Relaxed structures from a DFT study of Ga on C's site in SiC (P63mc)

They can include metastable forms and reference structures, such as a clean host or a free molecule. Learned potentials proposed many of the starting structures, and made any amorphous part.

A periodic cell (C47GaSi48, charge -1), relaxed in r2SCAN:
96
Lattice="0 0 10.0772 9.2335 5.3309 0 0 10.6619 0" pbc="T T T"
Si 1.542 2.665 0
Si 4.617 2.666 0.007
Si 0 5.33 0.007
Si 3.078 5.33 0.005
Si 6.155 5.335 0
Si 1.537 7.993 -0.001
Si 4.616 7.997 0.007
Si 7.691 7.997 0
Si 3.079 10.665 0
Si 6.155 10.663 0.005
Si 7.697 13.326 0
C 1.579 2.741 1.889
C 4.607 2.66 1.892
C 3.077 5.329 1.884
C 6.065 5.33 1.889
Ga 9.232 5.331 1.877
C 1.587 7.917 1.888
C 4.624 7.992 1.892
C 7.649 8.078 1.889
C 3.164 10.658 1.888
C 6.154 10.663 1.883
C 9.232 10.671 1.892
C 7.649 13.252 1.889
Si 3.068 1.772 2.522
Si 4.572 4.435 2.515
Si 1.551 4.48 2.515
Si 3.105 7.073 2.515
Si 6.16 7.104 2.522
Si 4.655 9.766 2.515
Si 7.677 9.815 2.515
Si 6.127 12.406 2.515
Si 9.232 12.446 2.522
Si 7.49 4.326 2.595
Si 9.228 7.34 2.595
Si 1.737 9.654 2.595
C 3.067 1.771 4.421
C 4.599 4.435 4.412
C 1.54 4.46 4.412
C -0.001 7.118 4.42
C 3.091 7.097 4.412
C 6.164 7.103 4.42
C 4.632 9.766 4.413
C 7.691 9.792 4.413
C 6.141 12.428 4.412
C 7.642 4.413 4.477
C 9.232 7.167 4.478
C 1.589 9.743 4.478
Si 0 0 4.988
Si 4.609 2.661 5.038
Si 0 5.34 5.038
Si 3.078 5.331 5.045
Si 4.625 7.992 5.038
Si 6.155 10.662 5.045
Si 1.542 2.69 5.054
Si 6.132 5.322 5.053
Si 1.559 7.981 5.053
Si 7.691 8.022 5.054
Si 3.1 10.652 5.053
Si 7.675 13.312 5.053
C -0.001 0 6.9
C 1.549 2.686 6.924
C 4.617 2.666 6.928
C 0 5.331 6.928
C 3.078 5.33 6.932
C 6.133 5.33 6.924
C 1.552 7.977 6.924
C 4.616 7.997 6.928
C 7.684 8.017 6.924
C 3.1 10.661 6.924
C 6.155 10.662 6.932
C 7.682 13.308 6.923
Si 1.563 0.902 7.513
Si 7.671 6.234 7.512
Si 0.001 8.858 7.512
Si 0.001 3.554 7.559
Si 3.084 3.557 7.567
Si 6.156 3.554 7.559
Si 1.54 6.212 7.566
Si 4.611 6.223 7.566
Si 3.078 8.885 7.559
Si 6.15 8.889 7.566
Si 7.695 11.544 7.566
Si 4.623 11.554 7.567
C 1.583 0.914 9.374
C 7.652 6.246 9.373
C 0.002 8.834 9.372
C 0.001 3.553 9.455
C 3.085 3.558 9.455
C 6.158 3.555 9.455
C 1.54 6.212 9.454
C 4.61 6.224 9.454
C 3.078 8.886 9.454
C 6.15 8.89 9.454
C 7.695 11.543 9.454
C 4.625 11.555 9.455
Si -0.001 0 9.823

A periodic cell (C47GaSi48, charge +1), relaxed in r2SCAN:
96
Lattice="0 0 10.0772 9.2335 5.3309 0 0 10.6619 0" pbc="T T T"
Si 4.62 2.667 0.011
Si 0.001 5.334 0.008
Si 3.076 5.342 0.003
Si 4.622 7.995 0.007
Si 6.161 10.652 0.003
Si 7.689 13.32 0
Ga 9.142 5.302 1.814
C 1.601 2.735 1.892
C 0.004 5.338 1.9
C 6.065 5.325 1.894
C 3.057 5.364 1.888
C 1.509 8.037 1.892
C 4.626 7.994 1.899
C 7.715 7.954 1.89
C 6.159 10.621 1.888
C 3.144 10.681 1.893
C 7.639 13.234 1.895
C 4.617 13.326 1.899
Si 3.1 1.794 2.545
Si 4.566 4.444 2.532
Si 1.552 4.497 2.534
Si 3.099 7.114 2.537
Si 6.156 7.08 2.545
Si 4.662 9.754 2.535
Si 7.708 9.783 2.536
Si 6.128 12.385 2.532
Si 9.207 12.446 2.546
Si 7.442 14.938 2.644
Si 0.102 2.032 2.669
Si 1.798 9.718 2.675
C 3.077 1.777 4.434
C 4.596 4.439 4.422
C 1.539 4.457 4.422
C 3.082 7.108 4.421
C 6.16 7.098 4.432
C 4.626 9.766 4.422
C 7.696 9.777 4.42
C 6.141 12.421 4.423
C 9.227 12.445 4.433
C 0.014 1.821 4.489
C 1.578 9.763 4.488
C 7.636 15.068 4.501
Si 9.214 5.323 5.029
Si 1.565 2.694 5.08
Si 4.617 2.665 5.056
Si 0 5.335 5.056
Si 3.075 5.334 5.059
Si 6.121 5.321 5.074
Si 1.545 7.972 5.068
Si 4.622 7.993 5.056
Si 7.68 8.015 5.067
Si 3.114 10.671 5.078
Si 6.156 10.657 5.058
Si 7.669 13.299 5.076
C 0 0 6.916
C 1.552 2.688 6.937
C 4.619 2.666 6.941
C 0.001 5.331 6.94
C 3.076 5.335 6.942
C 6.129 5.328 6.936
C 1.551 7.984 6.929
C 4.618 7.996 6.939
C 7.691 8.013 6.929
C 3.103 10.661 6.936
C 6.157 10.657 6.942
C 7.679 13.303 6.938
Si 1.571 0.908 7.513
Si 7.663 6.232 7.509
Si 9.228 14.181 7.51
Si 0.004 3.557 7.565
Si 3.09 3.563 7.576
Si 1.539 6.216 7.573
Si 4.61 6.224 7.575
Si 3.083 8.885 7.564
Si 6.154 8.885 7.573
Si 7.695 11.539 7.576
Si 4.63 11.555 7.575
Si 6.155 14.214 7.57
C 1.593 0.92 9.374
C 7.65 6.241 9.371
C 9.23 14.166 9.373
C 0.008 3.555 9.462
C 3.089 3.566 9.467
C 1.538 6.226 9.468
C 4.612 6.224 9.464
C 3.083 8.889 9.462
C 6.162 8.88 9.466
C 7.696 11.54 9.465
C 4.63 11.553 9.467
C 6.159 14.216 9.464
Si 0.009 0.005 9.749
Si 1.55 2.672 10.066
Si 6.151 5.328 10.076
Si 1.535 8.013 10.06
Si 7.708 7.984 10.06
Si 3.086 10.667 10.064

A periodic cell (C47GaSi48, charge +1, atomic moments summing to 1.3 μB), relaxed in r2SCAN:
96
Lattice="0 0 10.0772 9.2335 5.3309 0 0 10.6619 0" pbc="T T T"
Si 4.617 2.666 0.004
Si 0.002 5.337 0.002
Si 6.146 5.324 0.004
Si 4.623 7.996 0.002
Si 7.683 13.322 0.005
C 1.586 2.736 1.878
C 4.608 2.66 1.891
C 3.067 5.34 1.88
C 6.062 5.327 1.893
Ga 9.176 5.304 1.861
C 1.556 7.953 1.882
C 4.621 7.991 1.89
C 7.665 8.036 1.881
C 6.151 10.646 1.88
C 3.152 10.667 1.879
C 9.231 10.668 1.891
C 7.642 13.241 1.894
Si 3.083 1.782 2.528
Si 4.563 4.435 2.525
Si 1.549 4.493 2.521
Si 3.105 7.081 2.524
Si 6.149 7.094 2.532
Si 4.661 9.756 2.521
Si 7.684 9.81 2.523
Si 6.12 12.393 2.525
Si 9.217 12.438 2.533
Si 0.027 2.068 2.594
Si 1.799 9.647 2.602
Si 7.438 14.948 2.635
C 0 1.808 4.443
C 3.072 1.774 4.418
C 4.596 4.436 4.418
C 1.535 4.454 4.411
C 3.081 7.102 4.414
C 6.155 7.098 4.423
C 1.565 9.758 4.447
C 4.624 9.765 4.412
C 7.69 9.78 4.413
C 6.14 12.424 4.418
C 9.225 12.443 4.424
C 7.636 4.408 4.495
Si 1.554 2.687 5.048
Si 4.613 2.663 5.044
Si 3.073 5.331 5.049
Si 9.216 5.322 5.011
Si 4.618 7.992 5.044
Si 7.677 8.011 5.049
Si 3.103 10.665 5.049
Si 6.153 10.657 5.049
Si 9.23 10.664 5.044
Si 6.12 5.324 5.067
Si 1.542 7.973 5.051
Si 7.671 13.299 5.069
C 0.003 0.002 6.914
C 1.547 2.685 6.917
C 4.618 2.667 6.93
C 0 5.331 6.928
C 3.077 5.335 6.932
C 6.135 5.331 6.939
C 1.547 7.988 6.926
C 4.617 7.996 6.928
C 7.691 8.008 6.923
C 3.098 10.659 6.918
C 6.158 10.66 6.932
C 7.685 13.309 6.94
Si 1.576 0.911 7.498
Si 7.67 6.233 7.513
Si -0.001 8.858 7.515
Si 0.003 3.559 7.554
Si 3.088 3.563 7.56
Si 6.154 3.553 7.566
Si 1.539 6.213 7.562
Si 4.609 6.226 7.568
Si 3.083 8.885 7.554
Si 6.15 8.889 7.561
Si 7.696 11.54 7.569
Si 4.629 11.555 7.56
C 1.602 0.926 9.377
C 7.67 6.241 9.41
C 0.005 8.856 9.413
C 0.006 3.559 9.451
C 3.09 3.566 9.45
C 6.158 3.555 9.46
C 1.542 6.22 9.452
C 4.617 6.225 9.457
C 3.084 8.888 9.451
C 6.157 8.888 9.451
C 7.699 11.547 9.457
C 4.631 11.555 9.451
Si 0.039 0.027 9.722
Si 1.552 2.688 10.061
Si 3.08 5.337 10.074
Si 1.552 7.993 10.065
Si 7.697 8.012 10.065
Si 3.101 10.662 10.061
Si 6.16 10.661 10.074

A periodic cell (C47GaSi48, charge +3), relaxed in r2SCAN:
96
Lattice="0 0 10.0772 9.2335 5.3309 0 0 10.6619 0" pbc="T T T"
Si 4.613 2.662 0.013
Si 0.002 5.342 0.011
Si 3.077 5.341 0.006
Si 6.12 5.307 0.021
Si 4.628 7.992 0.009
Si 7.71 8.021 0.001
Si 6.161 10.654 0.005
Si 7.659 13.306 0.02
Ga 9.052 5.295 1.525
C 1.596 2.733 1.889
C 4.612 2.663 1.899
C 6.044 5.325 1.903
C 3.049 5.359 1.889
C 1.508 8.022 1.891
C 4.617 7.994 1.897
C 7.699 7.967 1.893
C 6.149 10.62 1.889
C 3.134 10.68 1.888
C 9.23 10.665 1.899
C 7.629 13.222 1.903
Si 3.1 1.796 2.539
Si 4.551 4.44 2.538
Si 1.545 4.498 2.532
Si 3.099 7.105 2.539
Si 6.14 7.084 2.545
Si 4.657 9.749 2.533
Si 7.699 9.793 2.541
Si 6.116 12.378 2.536
Si 9.201 12.433 2.544
Si 0.085 2.019 2.604
Si 1.774 9.713 2.611
Si 7.445 14.943 2.584
C 0.012 1.787 4.448
C 3.08 1.78 4.424
C 4.601 4.439 4.426
C 1.537 4.453 4.418
C 3.078 7.111 4.422
C 6.154 7.102 4.43
C 1.548 9.78 4.446
C 4.621 9.767 4.418
C 7.696 9.773 4.424
C 6.143 12.426 4.425
C 9.226 12.439 4.429
C 7.669 15.087 4.463
Si 9.22 5.327 5.03
Si 1.538 7.97 5.047
Si 7.675 8.008 5.048
Si 3.114 10.677 5.05
Si 1.569 2.692 5.052
Si 4.619 2.667 5.055
Si 0.001 5.329 5.054
Si 3.074 5.334 5.055
Si 6.125 5.33 5.055
Si 4.616 7.997 5.054
Si 6.155 10.657 5.055
Si 7.677 13.298 5.056
C 1.554 2.698 6.922
C 4.621 2.667 6.939
C 0.003 5.33 6.937
C 3.079 5.338 6.937
C 6.134 5.325 6.94
C 1.553 7.987 6.929
C 4.619 7.998 6.937
C 7.695 8.01 6.933
C 3.112 10.657 6.92
C 6.162 10.656 6.936
C 7.678 13.306 6.938
C 0.009 10.664 7.042
Si 1.656 0.956 7.494
Si 7.61 6.264 7.51
Si 9.23 14.111 7.509
Si 0.008 3.566 7.566
Si 3.1 3.575 7.571
Si 1.544 6.206 7.571
Si 4.601 6.229 7.574
Si 3.092 8.883 7.564
Si 6.147 8.893 7.571
Si 7.695 11.528 7.574
Si 4.645 11.557 7.57
Si 6.149 14.21 7.575
Si 0.041 10.677 9.193
C 1.601 0.925 9.408
C 0.01 3.56 9.46
C 3.088 3.566 9.461
C 1.54 6.23 9.464
C 4.618 6.225 9.46
C 7.686 6.222 9.482
C 3.088 8.889 9.459
C 6.166 8.878 9.463
C 7.698 11.545 9.461
C 4.63 11.551 9.461
C 6.154 14.213 9.466
C 9.232 14.195 9.463
Si 1.552 2.7 10.074
Si 1.565 7.999 10.075
Si 3.11 10.655 10.07

A periodic cell (C47GaSi48, charge +3, atomic moments summing to 1.2 μB), relaxed in r2SCAN:
96
Lattice="0 0 10.0772 9.2335 5.3309 0 0 10.6619 0" pbc="T T T"
Si 1.538 2.698 0.004
Si 4.609 2.661 0.01
Si 0.001 5.34 0.011
Si 3.079 5.331 0.006
Si 6.128 5.311 0.006
Si 1.569 7.979 0.003
Si 4.624 7.992 0.012
Si 7.696 8.031 0.007
Si 3.107 10.645 0.003
Si 6.156 10.661 0.006
Si 7.666 13.313 0.004
Ga 9.215 5.34 1.55
C 1.568 2.71 1.896
C 4.611 2.663 1.898
C 3.072 5.334 1.889
C 6.097 5.338 1.897
C 1.558 7.945 1.894
C 4.618 7.994 1.899
C 7.657 8.043 1.897
C 3.129 10.667 1.894
C 6.153 10.658 1.889
C 9.231 10.666 1.899
C 7.671 13.277 1.896
Si 3.085 1.782 2.543
Si 4.569 4.43 2.535
Si 1.548 4.488 2.533
Si 3.109 7.077 2.534
Si 6.141 7.114 2.543
Si 4.658 9.76 2.534
Si 7.681 9.819 2.536
Si 6.119 12.406 2.534
Si 9.23 12.426 2.542
Si 7.452 4.304 2.61
Si 9.229 7.383 2.606
Si 1.766 9.639 2.594
C 3.077 1.777 4.428
C 4.608 4.439 4.422
C 1.539 4.451 4.421
C 3.084 7.104 4.421
C 6.154 7.108 4.429
C 1.55 9.765 4.449
C 4.623 9.77 4.421
C 7.693 9.782 4.423
C 6.147 12.434 4.42
C 9.232 12.438 4.428
C 7.677 4.433 4.456
C 9.231 7.125 4.455
Si 0 0 5.028
Si 1.546 7.965 5.049
Si 3.108 10.671 5.048
Si 1.562 2.689 5.051
Si 4.618 2.667 5.053
Si 0 5.329 5.054
Si 3.077 5.332 5.055
Si 6.123 5.341 5.054
Si 4.615 7.998 5.054
Si 7.67 8.019 5.053
Si 6.155 10.661 5.054
Si 7.686 13.294 5.053
C 1.547 2.69 6.929
C 4.618 2.666 6.936
C 0 5.33 6.937
C 3.079 5.33 6.936
C 6.133 5.326 6.934
C 1.556 7.978 6.929
C 4.616 7.997 6.937
C 7.687 8.018 6.933
C 3.103 10.656 6.927
C 6.156 10.662 6.936
C 7.678 13.308 6.931
C 0.001 10.661 7.039
Si 1.639 0.946 7.503
Si 7.605 6.272 7.506
Si 0.001 8.773 7.504
Si 0.002 3.565 7.568
Si 3.095 3.567 7.571
Si 1.544 6.198 7.57
Si 4.598 6.227 7.573
Si 3.089 8.88 7.566
Si 6.14 8.898 7.572
Si 7.692 11.529 7.572
Si 4.638 11.557 7.57
Si 6.147 14.209 7.568
Si 0.01 10.659 9.193
C 0.002 8.848 9.446
C 1.576 11.57 9.442
C 0.001 3.559 9.461
C 3.081 3.556 9.461
C 6.152 3.551 9.461
C 1.542 6.217 9.46
C 4.618 6.221 9.462
C 7.674 6.232 9.462
C 3.083 8.883 9.46
C 6.155 8.886 9.461
C 7.696 11.549 9.462
C 4.621 11.55 9.46

A periodic cell (C47GaSi48, atomic moments summing to 0.6 μB), relaxed in r2SCAN:
96
Lattice="0 0 10.0772 9.2335 5.3309 0 0 10.6619 0" pbc="T T T"
Si 4.618 2.667 0.004
Si 0 5.332 0.003
Si 3.076 5.336 -0.001
Si 4.618 7.996 0.002
Si 6.157 10.658 -0.001
Ga 9.191 5.314 1.841
C 1.589 2.737 1.885
C 4.612 2.662 1.891
C 0.001 5.339 1.891
C 3.067 5.346 1.881
C 6.066 5.329 1.887
C 1.552 7.972 1.887
C 4.624 7.993 1.891
C 7.68 8.023 1.886
C 6.155 10.643 1.881
C 3.153 10.669 1.886
C 7.644 13.242 1.888
Si 3.083 1.783 2.528
Si 4.569 4.44 2.519
Si 1.551 4.488 2.519
Si 3.099 7.093 2.52
Si 6.157 7.094 2.529
Si 4.657 9.76 2.519
Si 7.691 9.798 2.52
Si 6.127 12.395 2.519
Si 9.22 12.444 2.529
Si 0.048 2.021 2.627
Si 1.767 9.687 2.632
Si 7.464 14.961 2.615
C 3.071 1.774 4.422
C 4.597 4.437 4.412
C 1.539 4.458 4.412
C 3.086 7.102 4.412
C 6.161 7.101 4.422
C 4.628 9.766 4.412
C 7.693 9.785 4.412
C 6.14 12.425 4.413
C 9.229 12.447 4.422
C 0.005 1.828 4.477
C 7.638 4.409 4.484
C 1.582 9.753 4.478
Si 4.612 2.663 5.042
Si -0.001 5.338 5.042
Si 3.076 5.333 5.047
Si 9.223 5.327 5.004
Si 4.622 7.993 5.042
Si 6.155 10.659 5.047
Si 1.552 2.692 5.061
Si 6.126 5.321 5.059
Si 1.552 7.976 5.056
Si 7.685 8.018 5.055
Si 3.106 10.662 5.061
Si 7.671 13.305 5.06
C 1.55 2.687 6.925
C 4.617 2.666 6.929
C 0 5.331 6.929
C 3.076 5.333 6.932
C 6.13 5.329 6.925
C 9.232 5.331 6.903
C 1.551 7.98 6.922
C 4.617 7.997 6.929
C 7.687 8.015 6.921
C 3.101 10.661 6.925
C 6.156 10.66 6.932
C 7.68 13.306 6.926
Si 1.567 0.905 7.507
Si 7.667 6.234 7.506
Si 9.231 14.185 7.506
Si 0.002 3.556 7.557
Si 3.087 3.56 7.566
Si 6.155 3.553 7.56
Si 1.539 6.214 7.565
Si 4.61 6.224 7.566
Si 3.08 8.885 7.557
Si 6.151 8.887 7.565
Si 7.695 11.541 7.566
Si 4.626 11.555 7.566
C 1.587 0.917 9.368
C 7.65 6.245 9.368
C 0 8.835 9.369
C 0.004 3.555 9.453
C 3.087 3.562 9.456
C 6.158 3.555 9.455
C 1.539 6.219 9.456
C 4.611 6.224 9.455
C 3.08 8.888 9.453
C 6.155 8.886 9.456
C 7.695 11.542 9.455
C 4.627 11.554 9.456
Si 0.003 0.003 9.779
Si 1.546 2.669 10.066
Si 6.152 5.331 10.072
Si 1.536 8.002 10.064
Si 7.698 7.992 10.065
Si 3.082 10.666 10.065
Si 7.693 13.323 10.072

A periodic cell (C47GaSi48, charge +2, atomic moments summing to 0.6 μB), relaxed in r2SCAN:
96
Lattice="0 0 10.0772 9.2335 5.3309 0 0 10.6619 0" pbc="T T T"
Si 4.616 2.668 0.012
Si 0 5.341 0.009
Si 3.076 5.344 0.002
Si 6.134 5.322 0.005
Si 4.623 7.996 0.008
Si 6.16 10.656 0.002
Si 7.674 13.313 0.005
Ga 9.138 5.31 1.821
C 1.604 2.746 1.891
C 4.614 2.667 1.9
C 0.002 5.342 1.901
C 6.052 5.33 1.895
C 3.056 5.366 1.888
C 1.513 8.027 1.889
C 4.624 7.997 1.899
C 7.704 7.971 1.89
C 6.157 10.626 1.888
C 3.152 10.684 1.89
C 7.634 13.228 1.895
Si 3.1 1.799 2.547
Si 4.557 4.444 2.537
Si 1.552 4.507 2.538
Si 3.105 7.109 2.542
Si 6.151 7.087 2.548
Si 4.669 9.754 2.539
Si 7.704 9.797 2.542
Si 6.121 12.384 2.536
Si 9.206 12.444 2.547
Si 7.412 14.927 2.619
Si 0.092 2.076 2.65
Si 1.833 9.693 2.652
C 3.077 1.782 4.433
C 4.596 4.443 4.426
C 1.538 4.458 4.425
C 3.079 7.112 4.424
C 6.156 7.104 4.433
C 4.623 9.77 4.425
C 7.694 9.779 4.424
C 6.142 12.426 4.425
C 9.226 12.446 4.432
C 0.012 1.814 4.471
C 7.647 4.417 4.48
C 1.566 9.773 4.464
Si 9.214 5.328 5.031
Si 1.566 2.695 5.075
Si 4.618 2.669 5.058
Si 3.074 5.337 5.061
Si 6.122 5.329 5.069
Si 1.539 7.974 5.063
Si 4.618 7.998 5.058
Si 7.675 8.015 5.064
Si 3.112 10.68 5.072
Si 6.155 10.661 5.061
Si 9.232 10.667 5.058
Si 7.672 13.302 5.071
C 0 0.003 6.932
C 1.549 2.688 6.94
C 4.618 2.67 6.941
C 0 5.334 6.94
C 3.076 5.339 6.942
C 6.135 5.331 6.941
C 1.548 7.992 6.933
C 4.617 7.999 6.939
C 7.692 8.01 6.935
C 3.097 10.664 6.937
C 6.157 10.66 6.942
C 7.681 13.312 6.94
Si 1.577 0.914 7.512
Si 7.66 6.237 7.512
Si 9.228 14.179 7.51
Si 0.003 3.563 7.567
Si 3.091 3.568 7.574
Si 6.152 3.554 7.571
Si 1.539 6.216 7.572
Si 4.607 6.228 7.574
Si 3.085 8.887 7.564
Si 6.151 8.89 7.572
Si 7.694 11.54 7.574
Si 4.632 11.559 7.573
C 1.587 0.919 9.406
C 7.659 6.239 9.414
C 9.23 14.174 9.409
C 0.007 3.561 9.463
C 3.088 3.568 9.465
C 6.156 3.555 9.465
C 1.538 6.229 9.465
C 4.612 6.227 9.462
C 3.085 8.891 9.462
C 6.161 8.882 9.465
C 7.695 11.544 9.463
C 4.629 11.556 9.464
Si 0.014 10.667 9.658
Si 1.55 2.692 10.072
Si 1.549 8.005 10.064
Si 7.705 8.006 10.067
Si 3.101 10.662 10.068

A periodic cell (C47GaSi48, charge +2, atomic moments summing to 1.9 μB), relaxed in r2SCAN:
96
Lattice="0 0 10.0772 9.2335 5.3309 0 0 10.6619 0" pbc="T T T"
Si 4.612 2.663 0.01
Si 0.001 5.336 0.011
Si 3.079 5.332 0.004
Si 4.622 7.994 0.012
Si 6.156 10.662 0.004
Ga 0.002 0 1.825
C 1.569 2.71 1.895
C 4.612 2.662 1.901
C 0 5.336 1.902
C 3.075 5.333 1.889
C 6.103 5.336 1.893
C 1.561 7.946 1.894
C 4.621 7.993 1.902
C 7.661 8.04 1.893
C 3.131 10.666 1.895
C 6.155 10.658 1.889
C 7.673 13.278 1.894
Si 3.083 1.78 2.548
Si 4.571 4.431 2.534
Si 1.552 4.488 2.534
Si -0.001 7.1 2.547
Si 3.11 7.074 2.535
Si 6.148 7.111 2.546
Si 4.662 9.762 2.534
Si 7.682 9.817 2.535
Si 6.123 12.404 2.534
Si 7.432 4.291 2.637
Si 9.231 7.41 2.637
Si 1.799 9.621 2.636
C 3.075 1.775 4.434
C 4.608 4.439 4.422
C 1.541 4.452 4.423
C 0 7.11 4.433
C 3.086 7.103 4.423
C 6.158 7.106 4.432
C 4.625 9.769 4.423
C 7.694 9.783 4.423
C 6.149 12.432 4.422
C 0 1.814 4.469
C 7.663 4.423 4.467
C 1.57 9.755 4.469
Si 0.001 0 5.032
Si 1.56 2.689 5.069
Si 4.618 2.666 5.057
Si 0.001 5.331 5.058
Si 3.079 5.332 5.059
Si 6.126 5.338 5.069
Si 1.55 7.967 5.07
Si 4.618 7.997 5.058
Si 7.674 8.02 5.07
Si 3.109 10.668 5.069
Si 6.156 10.661 5.059
Si 7.686 13.296 5.069
C 0.001 -0.001 6.936
C 1.547 2.682 6.937
C 4.618 2.666 6.939
C 0.001 5.33 6.94
C 3.079 5.331 6.941
C 6.139 5.329 6.937
C 1.551 7.981 6.938
C 4.617 7.997 6.94
C 7.688 8.013 6.938
C 3.096 10.659 6.937
C 6.156 10.662 6.941
C 7.685 13.313 6.937
Si 1.577 0.91 7.515
Si 7.66 6.241 7.515
Si 0.002 8.842 7.515
Si 0.002 3.56 7.568
Si 3.089 3.56 7.574
Si 6.153 3.551 7.567
Si 1.541 6.207 7.574
Si 4.608 6.225 7.574
Si 3.084 8.882 7.568
Si 6.147 8.892 7.574
Si 7.695 11.539 7.574
Si 4.628 11.556 7.574
C 1.581 0.912 9.414
C 7.657 6.242 9.413
C 0.002 8.839 9.414
C 0.001 3.558 9.464
C 3.083 3.558 9.465
C 6.154 3.553 9.463
C 1.541 6.215 9.464
C 4.614 6.222 9.465
C 3.083 8.883 9.463
C 6.153 8.888 9.464
C 7.696 11.546 9.465
C 4.622 11.552 9.465
Si 0.001 10.661 9.668
Si 1.54 2.685 10.074
Si 6.14 5.322 10.073
Si 1.556 7.986 10.073
Si 7.694 8.016 10.073
Si 3.095 10.652 10.074
Si 7.679 13.317 10.073

A periodic cell (C47GaSi48, charge +5), relaxed in r2SCAN:
96
Lattice="0 0 10.0772 9.2335 5.3309 0 0 10.6619 0" pbc="T T T"
Si 4.604 2.659 0.011
Si 3.077 5.333 0.003
Si 4.628 7.989 0.01
Si 6.155 10.66 0.003
Si 9.232 10.676 0.011
Ga 0.055 0.032 1.188
C 1.546 2.666 1.897
C 4.609 2.662 1.901
C -0.001 5.338 1.901
C 3.073 5.335 1.889
C 6.154 5.344 1.89
C 1.529 7.986 1.892
C 4.622 7.993 1.901
C 7.679 7.993 1.89
C 3.08 10.67 1.898
C 6.154 10.655 1.889
C 7.703 13.321 1.891
Si 4.581 4.423 2.547
Si 1.541 4.491 2.547
Si 3.116 7.083 2.547
Si 4.66 9.751 2.547
Si 7.692 9.818 2.547
Si 6.12 12.417 2.546
Si 3.087 1.783 2.561
Si 6.143 7.114 2.556
Si 9.232 12.425 2.557
Si 7.439 4.295 2.656
Si 9.228 7.413 2.664
Si 1.798 9.618 2.663
C 3.078 1.777 4.439
C 1.537 4.447 4.426
C 4.61 4.439 4.425
C 3.081 7.105 4.426
C 6.151 7.109 4.434
C 4.619 9.77 4.427
C 7.693 9.778 4.425
C 6.149 12.435 4.425
C 9.232 12.435 4.435
C 7.685 4.438 4.46
C 9.231 7.117 4.467
C 1.544 9.769 4.467
Si 9.231 5.331 5.041
Si 1.573 2.692 5.064
Si 4.62 2.667 5.064
Si 3.077 5.331 5.061
Si 6.113 5.349 5.061
Si 1.544 7.952 5.062
Si 4.611 7.998 5.063
Si 7.657 8.023 5.063
Si 3.117 10.678 5.064
Si 6.154 10.661 5.061
Si 9.232 10.656 5.063
Si 7.688 13.282 5.06
C 1.546 2.693 6.94
C 4.615 2.664 6.944
C 3.077 5.33 6.941
C 6.125 5.322 6.934
C 1.559 7.974 6.936
C 4.615 7.996 6.943
C 7.686 8.026 6.936
C 3.105 10.654 6.94
C 6.154 10.661 6.941
C 9.232 10.661 6.943
C 7.672 13.305 6.934
C 9.231 5.33 7.032
Si 1.661 0.959 7.493
Si 7.565 6.293 7.49
Si -0.001 8.737 7.489
Si 6.14 3.544 7.571
Si 0 3.572 7.572
Si 3.099 3.571 7.577
Si 1.544 6.192 7.575
Si 4.59 6.228 7.575
Si 3.092 8.875 7.573
Si 6.134 8.902 7.576
Si 7.688 11.523 7.575
Si 4.643 11.559 7.577
Si 9.226 15.986 8.984
C 1.54 0.889 9.481
C 6.147 3.549 9.461
C 0 3.565 9.463
C 3.075 3.554 9.469
C 1.539 6.222 9.466
C 4.62 6.217 9.467
C 7.689 6.223 9.46
C 0 8.875 9.461
C 3.087 8.879 9.463
C 6.158 8.883 9.466
C 4.614 11.549 9.469
C 7.694 11.554 9.467
Si 1.529 2.706 10.075
Si 6.13 5.306 10.07
Si 1.573 7.985 10.07
Si 7.702 8.031 10.068
Si 3.107 10.634 10.075
Si 7.659 13.317 10.07

A periodic cell (C47GaSi48, charge +4, atomic moments summing to 0.6 μB), relaxed in r2SCAN:
96
Lattice="0 0 10.0772 9.2335 5.3309 0 0 10.6619 0" pbc="T T T"
Si 4.609 2.66 0.011
Si 0.003 5.342 0.011
Si 3.079 5.338 0.004
Si 6.121 5.305 0.009
Si 4.627 7.993 0.01
Si 7.707 8.03 -0.001
Si 6.159 10.658 0.004
Si 7.658 13.309 0.008
Ga 9.059 5.309 1.353
C 1.571 2.7 1.891
C 4.611 2.662 1.9
C 3.062 5.349 1.889
C 6.096 5.334 1.902
C 1.515 8.002 1.892
C 4.617 7.994 1.899
C 7.686 7.981 1.894
C 6.149 10.636 1.889
C 3.099 10.676 1.89
C 9.231 10.664 1.899
C 7.661 13.264 1.901
Si 3.092 1.79 2.547
Si 4.565 4.431 2.544
Si 1.544 4.492 2.537
Si 3.106 7.096 2.544
Si 4.652 9.752 2.538
Si 7.694 9.805 2.546
Si 6.116 12.395 2.542
Si 0.039 2.042 2.627
Si 6.138 7.102 2.553
Si 1.77 9.669 2.626
Si 9.216 12.425 2.551
Si 7.435 14.941 2.635
C 3.08 1.779 4.428
C 4.608 4.44 4.427
C 1.539 4.45 4.419
C 3.079 7.109 4.425
C 6.153 7.106 4.435
C 4.621 9.77 4.419
C 7.695 9.774 4.427
C 6.148 12.431 4.426
C 9.229 12.436 4.433
C 0.005 1.785 4.454
C 1.544 9.775 4.451
C 7.678 15.092 4.469
Si 9.229 5.329 5.038
Si 1.572 2.693 5.053
Si 4.62 2.667 5.058
Si 0.002 5.326 5.058
Si 3.076 5.333 5.058
Si 6.12 5.341 5.063
Si 1.54 7.963 5.054
Si 4.613 8 5.058
Si 7.668 8.014 5.056
Si 3.116 10.678 5.051
Si 6.155 10.658 5.058
Si 7.684 13.288 5.062
C 1.553 2.701 6.923
C 0.003 5.33 6.94
C 3.081 5.336 6.939
C 6.134 5.325 6.944
C 1.556 7.982 6.933
C 4.619 7.998 6.939
C 7.693 8.014 6.939
C 3.114 10.655 6.921
C 6.161 10.659 6.939
C 4.62 13.328 6.94
C 7.676 13.306 6.939
C 0.008 10.663 7.046
Si 1.672 0.966 7.489
Si 7.597 6.274 7.505
Si 9.232 14.092 7.502
Si 0.008 3.568 7.569
Si 3.101 3.575 7.573
Si 1.546 6.199 7.573
Si 4.598 6.231 7.576
Si 3.094 8.882 7.567
Si 6.143 8.898 7.574
Si 7.695 11.525 7.576
Si 4.646 11.558 7.572
Si 6.146 14.207 7.575
Si 0.042 10.673 9.085
C 1.59 0.918 9.415
C 0.007 3.561 9.461
C 3.084 3.563 9.464
C 1.541 6.227 9.465
C 4.621 6.224 9.464
C 7.698 6.217 9.492
C 0 8.874 9.47
C 3.087 8.886 9.46
C 6.163 8.881 9.465
C 4.625 11.549 9.464
C 7.699 11.548 9.465
C 6.152 14.212 9.465
Si 1.544 2.699 10.071
Si 1.57 7.992 10.074
Si 3.105 10.649 10.069
